Relaxed surfaces of MgV2Mo6S16 (Pnnm)

Miller indices refer to the conventional cell with roughly a = 13.1 Å, b = 11.1 Å, c = 6.4 Å. A slab's termination, or an adsorbate's site, needn't be the most stable one. Unless it was free, the lattice is the bulk crystal's, which may come from another functional.

A (110) slab (4 Mg, 24 Mo, 64 S and 8 V atoms), relaxed in r2SCAN with the first 47 atoms held:
100
Lattice="6.3908 0 0 0 17.2109 0 0 0 31.348" pbc="T T F"
S 3.195 6.073 11.545
Mg 0 0 11.809
Mo 1.577 4.313 11.816
Mo 4.813 4.313 11.816
Mg 3.195 8.605 11.809
Mo 1.577 12.898 11.802
Mo 4.813 12.898 11.802
S 0 11.126 12.118
S 3.195 11.137 12.073
S 1.578 15.263 12.243
S 4.813 15.263 12.243
S 0 3.715 13.524
S 3.195 3.772 13.522
S 1.618 7.84 13.652
S 4.773 7.84 13.652
Mo 0 6.076 13.903
V 3.195 6.078 13.931
V 0 14.683 13.931
Mo 3.195 14.711 13.938
S 1.564 12.956 14.213
S 4.827 12.956 14.213
S 0 17.032 14.349
S 3.195 17.078 14.346
S 1.631 5.5 15.583
S 4.759 5.5 15.583
S 0 9.639 15.82
S 3.195 9.65 15.765
Mo 1.618 16.46 16.035
Mo 4.773 16.46 16.035
Mo 1.618 7.865 16.058
Mo 4.773 7.865 16.058
S 0 14.686 16.273
S 3.195 14.674 16.328
S 1.631 1.614 16.511
S 4.759 1.614 16.511
S 3.195 7.247 17.748
S 0 7.293 17.745
S 1.564 11.369 17.88
S 4.827 11.369 17.88
Mo 0 1.038 18.191
V 3.195 1.036 18.162
V 0 9.642 18.163
Mo 3.195 9.614 18.156
S 1.618 16.485 18.441
S 4.773 16.485 18.441
S 3.195 3.342 18.572
S 0 3.399 18.57
S 3.195 9.39 5.952
S 0 8.019 7.157
S 0 2.492 7.299
S 3.195 2.518 7.26
Mo 1.63 0.809 7.679
Mo 4.761 0.809 7.679
Mo 1.684 9.508 7.656
Mo 4.707 9.508 7.656
S 1.591 11.764 7.99
S 4.799 11.764 7.99
S 0 0.121 9.254
S 3.195 0.096 9.278
S 1.565 4.246 9.407
S 4.826 4.246 9.407
V 0 2.526 9.674
Mo 3.195 2.494 9.67
Mo 0 11.126 9.717
V 3.195 11.156 9.677
S 1.647 9.323 9.955
S 4.744 9.323 9.955
S 0 13.494 10.1
S 3.195 13.454 10.097
S 1.574 1.951 11.368
S 4.817 1.951 11.368
S 0 6.085 11.501
S 1.575 9.079 19.858
S 4.816 9.079 19.858
S 0 13.239 19.995
S 3.195 13.2 20.053
Mo 1.573 2.837 20.263
Mo 4.818 2.837 20.263
Mo 1.577 11.447 20.285
Mo 4.814 11.447 20.285
Mg 3.195 15.716 20.397
S 1.625 5.274 20.52
S 4.766 5.274 20.52
S 0 1.062 20.615
S 3.195 1.083 20.565
Mg 0 7.279 20.616
S 0 10.862 21.997
S 3.195 10.909 21.993
V 0 4.776 22.118
S 1.633 15.019 22.177
S 4.758 15.019 22.177
Mo 3.195 4.725 22.277
Mo 0 13.223 22.392
V 3.195 13.22 22.454
S 1.546 3.084 22.726
S 4.845 3.084 22.726
S 0 6.655 23.086
S 3.195 6.076 23.884
S 1.612 12.763 24.045
S 4.778 12.763 24.045

A (111) slab (6 Mg, 36 Mo, 96 S and 12 V atoms), relaxed in r2SCAN with the first 58 atoms held:
150
Lattice="12.778 0 0 3.1963 14.297 0 0 0 29.0244" pbc="T T F"
S 1.611 3.424 11.521
S 4.781 3.42 11.529
S 8.029 3.438 11.528
S 11.14 3.443 11.52
S 4.753 10.218 12.407
S 8.001 10.206 12.393
S 11.171 10.203 12.401
S 14.419 10.216 12.415
Mg 9.585 8.22 12.552
S 1.64 6.221 12.696
S 4.751 6.224 12.688
S 8 6.236 12.702
S 11.17 6.234 12.71
S 4.782 13.015 13.582
S 8.03 12.996 13.583
S 11.142 13.001 13.575
S 14.39 13.02 13.574
Mo 1.618 4.094 13.833
Mo 4.772 4.102 13.836
Mo 8.007 4.116 13.842
Mo 11.161 4.109 13.839
Mo 6.391 11.246 13.848
V 3.197 11.254 13.826
V 9.586 11.262 13.829
Mo 12.78 11.252 13.85
S 3.206 2.309 14.079
S 6.397 2.345 14.133
S 9.572 2.324 14.07
S 12.771 2.34 14.105
S 6.379 9.105 14.917
S 9.592 9.146 14.921
S 12.791 9.11 14.933
S 3.188 9.17 14.904
Mg 0 0 15.103
S 12.786 5.127 15.302
S 3.183 5.187 15.272
S 6.382 5.151 15.285
S 9.595 5.192 15.289
S 3.203 11.957 16.101
S 6.402 11.973 16.135
S 9.577 11.952 16.072
S 12.768 11.988 16.127
Mo 3.194 3.045 16.356
V 6.389 3.035 16.377
V 12.778 3.043 16.38
Mo 9.583 3.051 16.358
Mo 4.813 10.188 16.367
Mo 7.967 10.181 16.363
Mo 11.202 10.195 16.369
Mo 14.356 10.203 16.373
S 1.585 1.277 16.632
S 4.833 1.296 16.631
S 7.944 1.301 16.623
S 11.193 1.282 16.624
S 4.804 8.063 17.495
S 7.974 8.061 17.504
S 11.223 8.073 17.518
S 14.334 8.076 17.509
S 4.776 7.042 6.869
S 7.989 7.102 6.878
S 11.244 7.968 7.24
S 7.97 12.432 7.249
S 14.338 7.989 7.272
S 11.245 12.081 7.269
S 14.321 12.072 7.273
S 4.805 12.418 7.253
Mg 12.784 10.055 7.586
S 8.001 0.589 8.167
S 11.162 0.585 8.159
S 1.633 0.836 8.37
S 4.754 0.842 8.381
V 12.783 13.265 8.624
Mo 3.196 13.297 8.677
Mo 9.587 13.304 8.677
V 6.391 13.372 8.651
S 12.765 4.629 8.842
Mo 4.94 6.26 8.814
Mo 7.834 6.303 8.817
S 6.421 4.419 8.918
S 3.133 4.638 8.931
S 9.656 4.706 8.947
Mo 1.486 6.489 8.86
Mo 11.319 6.514 8.864
Mg 3.181 2.142 9.815
S 3.201 11.209 9.836
S 9.579 11.212 9.817
S 6.383 11.299 9.789
S 12.788 11.238 9.853
S 3.248 7.336 10.225
S 9.54 7.401 10.196
S 6.364 7.46 10.244
S 12.811 7.498 10.37
S 3.192 14.105 10.936
S 6.397 14.073 10.938
S 9.588 14.094 10.949
S 12.772 14.056 10.868
V 3.205 5.185 11.306
Mo 6.391 5.181 11.294
V 9.579 5.185 11.295
Mo 12.781 5.212 11.255
Mo 4.776 12.324 11.261
Mo 8.003 12.314 11.258
Mo 11.161 12.311 11.262
Mo 14.397 12.321 11.266
Mg 6.392 6.058 17.645
S 11.218 4.044 17.832
S 1.553 4.057 17.818
S 4.804 4.082 17.825
S 7.978 4.064 17.844
S 4.831 10.833 18.689
S 7.953 10.834 18.683
S 11.207 10.86 18.7
S 14.341 10.86 18.706
Mo 7.979 1.903 18.929
Mo 11.185 1.873 18.915
V 6.39 9.107 18.94
V 12.778 9.082 18.938
S 9.566 0.047 18.991
Mo 1.585 1.916 18.951
Mo 4.803 1.952 18.954
Mo 3.189 9.091 18.959
Mo 9.589 9.087 18.962
S 0.051 0.058 19.058
S 6.326 0.096 19.067
S 3.214 0.108 19.263
S 3.183 6.918 20.025
S 9.594 6.913 20.028
S 12.779 6.986 20.034
S 6.388 6.915 20.057
S 12.726 2.925 20.446
Mg 12.751 12.118 20.382
S 9.602 2.835 20.5
S 3.184 3.024 20.476
S 6.433 2.964 20.461
V 9.617 0.672 21.114
Mo 6.339 0.808 21.246
Mo 12.753 0.75 21.227
S 6.39 9.77 21.213
V 3.248 0.996 21.311
S 3.208 9.817 21.27
S 9.57 9.814 21.273
S 12.775 9.784 21.313
Mo 4.759 8.058 21.354
Mo 8.017 8.056 21.355
Mo 11.139 8.059 21.365
Mo 14.417 8.064 21.364
S 14.354 13.494 21.914
S 11.17 13.565 21.888
S 1.575 0.916 22.828
S 4.807 0.865 22.919

A (230) slab (8 Mg, 48 Mo, 128 S and 16 V atoms), relaxed in r2SCAN with the first 75 atoms held:
200
Lattice="6.3908 0 0 0 45.3182 0 0 0 26.8228" pbc="T T F"
S 1.631 27.705 11.331
S 4.759 27.705 11.331
Mg 3.195 3.05 11.424
V 0 14.384 11.422
Mo 3.195 14.358 11.41
S 1.564 35.285 11.381
S 4.827 35.285 11.381
V 0 37.035 11.426
Mo 3.195 37.06 11.438
S 1.564 16.133 11.467
S 4.827 16.133 11.467
S 1.631 23.714 11.516
S 4.759 23.714 11.516
S 0 5.469 12.199
S 3.195 5.488 12.157
Mo 1.577 7.268 12.22
Mo 4.813 7.268 12.22
Mo 1.618 29.939 12.241
Mo 4.773 29.939 12.241
S 0 43.244 12.194
S 3.195 43.3 12.202
S 0 31.726 12.339
S 3.195 31.748 12.287
S 0 39.264 12.276
S 3.195 39.31 12.281
Mo 0 0.173 13.007
V 3.195 0.171 13.036
Mg 0 11.504 13.033
S 1.578 13.498 12.971
S 4.813 13.498 12.971
S 1.618 21.054 12.975
S 4.773 21.054 12.975
V 3.195 22.837 13.031
S 1.618 1.954 13.091
S 4.773 1.954 13.091
S 1.578 9.509 13.095
S 4.813 9.509 13.095
Mo 0 22.834 13.059
S 0 36.6 13.727
Mo 1.577 15.739 13.846
Mo 4.813 15.739 13.846
S 3.195 29.016 13.785
S 0 29.062 13.791
S 3.195 36.578 13.78
Mo 1.618 38.387 13.826
Mo 4.773 38.387 13.826
S 0 17.539 13.868
S 3.195 17.519 13.91
S 3.195 25.026 13.864
S 0 25.082 13.873
S 1.564 6.874 14.599
S 4.827 6.874 14.599
V 0 8.624 14.644
Mg 3.195 19.957 14.642
V 0 31.291 14.641
Mo 3.195 31.265 14.628
S 1.631 44.612 14.55
S 4.759 44.612 14.55
Mo 3.195 8.649 14.657
S 1.564 33.04 14.686
S 4.827 33.04 14.686
S 1.631 40.621 14.735
S 4.759 40.621 14.735
S 0 14.833 15.412
S 3.195 14.889 15.421
S 0 22.376 15.417
S 3.195 22.395 15.375
Mo 1.577 24.175 15.438
Mo 4.813 24.175 15.438
Mo 1.618 1.528 15.459
Mo 4.773 1.528 15.459
S 3.195 3.337 15.505
S 0 10.853 15.494
S 3.195 10.899 15.5
S 0 3.315 15.557
S 3.195 4.93 5.811
S 3.195 41.495 6.559
S 0 3.378 6.743
S 1.557 19.517 6.942
S 4.834 19.517 6.942
S 0 41.021 6.929
S 1.653 11.931 7.264
S 4.738 11.931 7.264
S 0 29.175 7.411
S 3.195 29.192 7.431
S 0 36.652 7.407
Mo 1.695 4.736 7.515
Mo 4.696 4.736 7.515
Mo 1.585 27.442 7.457
Mo 4.806 27.442 7.457
S 3.195 36.563 7.49
Mg 0 38.97 8.183
S 1.543 44.307 8.168
S 4.848 44.307 8.168
S 1.593 6.883 8.268
S 4.798 6.883 8.268
Mo 3.195 42.611 8.346
Mo 3.195 20.245 8.352
V 0 20.286 8.416
Mg 3.195 31.554 8.482
V 0 42.538 8.452
S 0 33.933 8.741
S 0 26.372 8.849
S 3.195 26.441 8.874
S 3.195 33.859 8.916
S 0 14.691 9.035
S 3.195 14.859 8.98
S 0 22.415 9.009
S 3.195 22.427 9.017
Mo 1.588 35.665 8.988
Mo 4.803 35.665 8.988
Mo 1.752 12.994 9.083
Mo 4.639 12.994 9.083
S 1.647 4.105 9.732
S 4.744 4.105 9.732
Mo 0 5.922 9.84
V 3.195 5.959 9.808
Mo 0 28.584 9.784
V 3.195 28.597 9.826
S 1.597 30.369 9.899
S 4.794 30.369 9.899
S 1.561 37.915 9.898
S 4.83 37.915 9.898
S 1.597 41.739 9.915
S 4.794 41.739 9.915
S 0 12.084 10.523
S 0 19.619 10.52
S 3.195 19.613 10.539
S 0 0.591 10.617
S 3.195 11.988 10.639
Mo 1.6 21.477 10.613
Mo 4.791 21.477 10.613
Mo 1.574 44.1 10.625
Mo 4.816 44.1 10.625
S 3.195 0.573 10.66
S 3.195 8.137 10.652
S 0 8.176 10.661
Mo 0 17.092 16.229
S 1.622 26.52 16.162
S 4.768 26.52 16.162
V 3.195 39.847 16.244
V 3.195 17.062 16.262
S 1.644 18.911 16.326
S 4.747 18.911 16.326
S 1.573 30.477 16.256
S 4.817 30.477 16.256
S 1.63 38.053 16.28
S 4.761 38.053 16.28
Mo 0 39.84 16.303
Mg 0 28.5 16.61
S 0 34.609 16.822
S 3.195 34.631 16.83
S 0 42.258 16.769
S 0 8.215 16.945
S 3.195 42.173 16.905
S 0 0.648 16.982
S 3.195 0.585 17.009
S 3.195 8.173 16.994
Mo 1.59 32.777 17.049
Mo 4.801 32.777 17.049
Mo 1.634 9.997 17.074
Mo 4.757 9.997 17.074
V 0 25.733 17.634
S 1.593 16.145 17.807
S 4.798 16.145 17.807
Mo 3.195 25.645 17.783
V 0 2.842 17.898
Mo 3.195 2.801 17.872
S 1.544 23.942 17.894
S 4.846 23.942 17.894
S 1.621 12.284 17.963
S 4.77 12.284 17.963
S 1.585 4.487 18.112
S 4.805 4.487 18.112
Mg 3.195 37.272 18.186
Mo 1.45 41.486 18.424
Mo 4.941 41.486 18.424
Mo 1.693 18.298 18.548
Mo 4.698 18.298 18.548
S 0 32.049 18.739
S 3.195 39.789 18.72
S 3.195 32.116 18.774
S 0 39.632 18.768
S 0 27.453 18.895
Mo 0 34.357 19.04
V 3.195 34.35 19.008
V 3.195 11.146 19.205
Mo 0 11.189 19.288
S 0 19.662 19.313
S 1.54 1.846 19.435
S 4.851 1.846 19.435
Mg 0 45.16 19.357
S 1.619 9.478 19.475
S 4.772 9.478 19.475
S 3.195 26.603 19.653
S 1.648 35.879 19.705
S 4.743 35.879 19.705
S 1.528 43.078 19.898
S 4.863 43.078 19.898
S 3.195 18.114 20.256

A (221) slab (6 Mg, 36 Mo, 96 S and 12 V atoms), relaxed in r2SCAN with the first 56 atoms held:
150
Lattice="16.9057 0 0 -7.2423 15.6129 0 0 0 25.1208" pbc="T T F"
S 6.663 11.734 10.635
S -1.813 11.691 10.673
S 4.224 8.022 10.822
S 12.7 8.038 10.767
S 8.466 3.73 10.949
S 0.012 3.752 10.963
S 6.049 0.01 11.065
S 14.503 0.032 11.079
Mo 1.196 1.699 11.278
V 9.664 1.696 11.297
V -2.411 9.51 11.302
Mo 6.057 9.507 11.32
Mg 8.458 13.41 11.299
S 1.204 11.196 11.534
S 9.656 11.174 11.519
S -1.213 7.477 11.65
S 7.241 7.454 11.636
S 3.029 3.184 11.777
S 11.458 3.168 11.831
S 1.824 15.128 11.926
S -6.653 15.086 11.963
Mo 4.252 1.145 12.181
Mo 12.674 1.125 12.199
Mo 9.038 8.947 12.188
Mo 0.615 8.955 12.162
S -4.178 10.594 12.402
S 4.217 10.599 12.423
S 1.859 6.925 12.55
S 10.254 6.904 12.555
S 14.525 2.58 12.727
S 6.032 2.652 12.717
S 4.827 14.504 12.808
S -3.586 14.526 12.877
Mo 7.233 0.599 13.057
V 15.701 0.583 13.068
Mg 9.663 4.483 13.065
V 3.626 8.382 13.063
Mo 12.094 8.366 13.074
S -1.235 10.052 13.254
S 7.258 10.074 13.323
S 13.295 6.313 13.413
S 4.802 6.385 13.404
S 0.562 2.04 13.58
S 9.072 2.061 13.575
S -0.643 13.984 13.729
S 7.867 13.979 13.707
Mo 10.289 0.018 13.943
Mo -1.831 7.82 13.95
Mo 6.652 7.84 13.931
Mo 1.806 0.01 13.969
S 10.261 9.45 14.205
S 1.832 9.492 14.167
S 7.869 5.797 14.299
S -0.608 5.781 14.353
S 3.634 1.488 14.481
S 12.086 1.511 14.494
S 4.477 4.591 6.648
S 8.087 4.299 6.92
S 5.853 12.369 7.007
S 13.25 5.747 7.217
S -3.893 12.951 7.173
S 9.169 10.774 7.45
S 2.3 2.023 7.564
S 10.898 2.361 7.554
S 0.319 11.908 7.599
Mo 6.046 3.82 7.83
S -0.473 5.223 7.909
S 3.589 9.643 8.031
V 14.43 4.258 8.097
S 12.059 9.755 8.094
V 2.385 11.494 8.216
Mo 11.118 11.96 8.154
S 5.438 1.669 8.331
S 13.934 2.019 8.26
Mg -5.492 15.24 8.306
Mo 9.205 3.386 8.706
Mo 5.289 11.221 8.683
Mo 0.685 3.395 8.762
Mo -3.214 11.304 8.778
S 9.552 13.572 8.836
S 6.652 9.213 8.948
S -1.823 9.294 8.925
S 2.473 4.717 9.066
S -0.072 1.204 9.253
S 8.504 1.176 9.315
S 10.8 4.935 9.281
Mg -2.454 6.835 9.285
V 3.634 2.745 9.512
Mo 12.102 2.92 9.55
V 8.449 10.566 9.532
Mo 0.16 10.618 9.554
S 3.563 12.425 9.836
S 1.189 8.533 9.852
S 9.615 8.629 9.867
S 5.412 4.323 9.979
S 3.058 0.585 10.189
S 11.459 0.666 10.175
S -4.741 12.389 10.172
S 13.882 4.444 10.26
Mo 6.647 2.253 10.413
Mo 15.086 2.305 10.406
Mo 2.98 10.046 10.435
Mo 11.488 10.11 10.408
S -5.979 13.321 14.65
Mg 3.559 11.196 14.739
S 2.33 13.363 14.717
V 9.646 7.289 14.82
V -2.403 15.141 14.793
Mo 6.015 15.058 14.825
Mo 1.227 7.237 14.888
S 2.397 5.134 15.143
S -3.644 8.917 15.078
S 4.79 8.905 15.063
S 15.149 0.894 15.337
S 10.781 5.12 15.268
S 6.594 1.043 15.394
S 5.449 12.769 15.371
S -2.923 12.859 15.508
Mo 4.277 6.643 15.729
Mo 12.692 6.667 15.74
Mo 9.141 14.489 15.679
Mo 0.323 14.569 15.75
S 5.617 4.585 15.847
S 13.93 4.67 15.99
S -0.625 8.348 15.999
S 7.906 8.425 15.954
S 9.625 0.306 16.315
S 1.169 0.414 16.32
V -1.363 6.193 16.474
Mo 7.432 6.196 16.526
V 3.767 14.061 16.46
Mg 4.438 2.628 16.592
Mo -4.795 14.05 16.581
S 10.773 7.793 16.915
S 2.418 7.607 17.034
S 12.655 0.006 17.105
Mo -1.543 13.781 17.104
S 4.266 0.014 17.207
Mo 9.721 5.765 17.242
S 8.368 12.955 17.215
Mo 1.677 5.429 17.323
Mo 6.141 13.487 17.432
S -3.029 7.299 17.64
S 5.488 7.113 17.665
S 0.509 13.255 17.797
S 2.956 3.858 18.191
S -0.376 5.251 18.226
S 4.132 12.717 18.255
S -5.276 12.976 18.333
S 8.078 4.981 18.528

A (010) slab (2 Mg, 12 Mo, 32 S and 4 V atoms), relaxed in r2SCAN with the first 21 atoms held:
50
Lattice="6.3908 0 0 0 13.1825 0 0 0 25.6451" pbc="T T F"
Mo 1.618 3.292 10.988
Mo 4.773 3.292 10.988
Mo 1.577 9.883 10.964
Mo 4.813 9.883 10.964
S 3.195 1.732 11.885
S 0 1.77 11.912
S 0 4.804 11.946
S 3.195 4.848 11.911
S 1.564 8.378 12.848
S 4.827 8.378 12.848
S 1.578 11.411 12.823
S 4.813 11.411 12.823
Mg 0 0 13.742
V 0 3.3 13.742
Mo 3.195 3.284 13.719
V 0 9.882 13.742
Mo 3.195 9.899 13.765
S 1.564 4.805 14.636
S 4.827 4.805 14.636
S 1.578 1.771 14.662
S 4.813 1.771 14.662
S 4.712 8.669 7.091
S 1.6 8.162 7.314
S 1.579 11.157 7.264
Mg 3.263 6.738 8.279
Mo 0.028 9.749 8.296
V 3.09 9.743 8.277
Mo 0.041 3.273 8.389
V 3.189 3.241 8.502
S 4.781 4.884 8.982
S 1.619 1.69 9.119
S 4.798 1.706 9.11
S 1.636 4.852 9.098
S 3.205 11.356 9.93
S 6.369 11.406 9.983
S 0.002 8.276 10.11
S 3.194 8.315 10.141
S 3.196 8.247 15.488
S 3.196 11.582 15.478
S 0.001 8.459 15.706
S 0.001 11.393 15.699
Mo 1.825 9.925 16.408
Mo 4.568 9.925 16.409
Mo 1.594 3.312 16.538
Mo 4.797 3.313 16.538
S 3.196 4.837 17.445
S 0 1.805 17.48
S 3.195 1.806 17.47
S 0.001 4.817 17.471
S 3.195 9.921 18.293

A (010) slab (2 Mg, 12 Mo, 32 S and 4 V atoms), relaxed in r2SCAN with the first 21 atoms held:
50
Lattice="6.3908 0 0 0 13.1825 0 0 0 25.6451" pbc="T T F"
Mo 1.618 3.292 10.988
Mo 4.773 3.292 10.988
Mo 1.577 9.883 10.964
Mo 4.813 9.883 10.964
S 3.195 1.732 11.885
S 0 1.77 11.912
S 0 4.804 11.946
S 3.195 4.848 11.911
S 1.564 8.378 12.848
S 4.827 8.378 12.848
S 1.578 11.411 12.823
S 4.813 11.411 12.823
Mg 0 0 13.742
V 0 3.3 13.742
Mo 3.195 3.284 13.719
V 0 9.882 13.742
Mo 3.195 9.899 13.765
S 1.564 4.805 14.636
S 4.827 4.805 14.636
S 1.578 1.771 14.662
S 4.813 1.771 14.662
S 4.725 8.706 7.07
S 1.614 8.151 7.331
S 1.589 11.153 7.256
Mg 3.372 6.77 8.247
Mo 0.045 9.749 8.294
V 3.092 9.748 8.28
Mo 0.19 3.263 8.463
V 2.876 3.243 8.583
S 4.697 4.784 8.844
S 4.734 1.768 9.002
S 1.566 5.004 9.148
S 1.555 1.535 9.176
S 3.205 11.357 9.935
S 6.372 11.403 9.981
S 0.001 8.275 10.111
S 3.198 8.314 10.14
S 3.196 8.251 15.49
S 3.196 11.58 15.479
S 0 8.46 15.702
S 0 11.394 15.696
Mo 1.822 9.926 16.41
Mo 4.569 9.926 16.411
Mo 1.594 3.311 16.538
Mo 4.799 3.312 16.54
S 3.197 4.838 17.44
S 0 1.798 17.472
S 3.196 1.804 17.466
S 0.002 4.821 17.465
S 3.195 9.92 18.293

A (120) slab (6 Mg, 36 Mo, 96 S and 12 V atoms), relaxed in r2SCAN with the first 58 atoms held:
150
Lattice="6.3908 0 0 0 28.5928 0 0 0 29.0295" pbc="T T F"
S 1.578 14.144 11.537
S 4.813 14.144 11.537
S 1.631 28.445 11.507
S 4.759 28.445 11.507
S 1.564 7.379 12.409
S 4.827 7.379 12.409
S 1.618 21.651 12.391
S 4.773 21.651 12.391
V 3.195 23.417 12.647
Mo 1.618 1.97 12.662
Mo 4.773 1.97 12.662
V 0 9.112 12.651
Mo 3.195 9.136 12.666
Mo 1.577 16.273 12.659
Mo 4.813 16.273 12.659
Mo 0 23.411 12.675
S 3.195 3.762 12.911
S 3.195 18.034 12.922
S 0 18.058 12.883
S 0 3.734 12.961
S 0 11.232 13.746
S 3.195 25.498 13.722
S 0 25.553 13.737
S 3.195 11.277 13.757
Mg 3.195 20.374 13.925
S 0 0.924 14.103
S 3.195 0.879 14.092
S 0 15.195 14.113
S 3.195 15.25 14.128
S 0 8.421 14.889
S 3.195 8.393 14.938
S 3.195 22.714 14.927
S 0 22.69 14.967
V 0 3.043 15.199
Mo 3.195 3.019 15.184
Mo 1.618 10.186 15.188
Mo 4.773 10.186 15.188
Mo 0 17.337 15.174
V 3.195 17.331 15.202
Mo 1.577 24.476 15.19
Mo 4.813 24.476 15.19
S 1.564 4.776 15.44
S 4.827 4.776 15.44
S 1.618 19.097 15.458
S 4.773 19.097 15.458
S 1.631 12.303 16.343
S 4.759 12.303 16.343
S 1.578 26.604 16.313
S 4.813 26.604 16.313
Mg 0 0 16.475
S 1.578 1.989 16.638
S 4.813 1.989 16.638
S 1.631 16.29 16.608
S 4.759 16.29 16.608
S 1.618 9.496 17.493
S 4.773 9.496 17.493
S 1.564 23.817 17.51
S 4.827 23.817 17.51
S 1.558 20.73 6.242
S 4.833 20.73 6.242
S 1.648 5.24 7.051
S 4.743 5.24 7.051
S 3.195 1.511 7.726
S 0 1.562 7.735
Mo 1.628 14.147 7.671
Mo 4.762 14.147 7.671
Mo 3.195 21.348 7.712
Mo 1.552 28.395 7.676
Mo 4.839 28.395 7.676
S 0 15.868 7.806
S 3.195 15.904 7.775
V 0 21.377 7.777
Mo 0 6.658 7.908
V 3.195 6.675 7.929
S 0 8.904 8.514
S 3.195 8.853 8.477
Mg 3.195 3.856 8.617
S 0 23.433 8.594
S 3.195 23.447 8.608
S 0 13.02 8.972
S 3.195 12.989 8.982
S 0 27.275 9.039
S 3.195 27.318 9.012
S 0 20.49 9.797
S 3.195 20.485 9.816
V 3.195 0.845 10.089
Mo 0 0.864 10.064
S 0 6.114 10.075
S 3.195 6.101 10.066
Mo 1.589 7.958 10.094
Mo 4.802 7.958 10.094
V 0 15.194 10.087
Mo 3.195 15.165 10.07
Mo 1.599 22.329 10.089
Mo 4.792 22.329 10.089
S 1.632 2.633 10.325
S 4.759 2.633 10.325
S 1.565 16.913 10.337
S 4.825 16.913 10.337
S 1.579 10.129 11.163
S 4.812 10.129 11.163
S 1.629 24.453 11.233
S 4.761 24.453 11.233
Mg 0 12.128 11.376
V 3.195 11.281 17.713
V 0 25.543 17.734
Mo 3.195 25.568 17.734
Mo 1.579 4.133 17.757
Mo 4.812 4.133 17.757
Mo 0 11.274 17.767
Mo 1.619 18.356 17.782
Mo 4.772 18.356 17.782
S 0 5.933 17.997
S 3.195 5.89 18.055
S 0 20.089 18.219
S 3.195 20.12 18.182
S 0 13.592 18.595
S 3.195 13.486 18.708
S 3.195 27.826 18.805
S 0 27.719 18.9
S 0 3.084 19.228
S 3.195 3.126 19.239
Mg 3.195 8.273 19.166
S 0 17.243 19.164
S 3.195 17.175 19.168
S 3.195 10.849 20.126
Mo 1.455 12.577 20.11
Mo 4.935 12.577 20.11
S 3.195 24.788 20.097
S 0 24.952 20.066
S 0 10.697 20.174
Mo 1.744 26.642 20.225
Mo 4.647 26.642 20.225
Mo 0 5.234 20.286
V 3.195 5.212 20.347
V 0 19.234 20.442
Mo 3.195 19.198 20.411
S 1.636 7.018 20.609
S 4.755 7.018 20.609
S 1.586 20.813 20.933
S 4.805 20.813 20.933
Mg 0 16.021 21.41
S 1.611 4.311 21.733
S 4.78 4.311 21.733
S 1.531 13.929 21.806
S 4.859 13.929 21.806
S 1.54 17.988 21.779
S 4.851 17.988 21.779
S 1.671 27.475 22.162
S 4.72 27.475 22.162
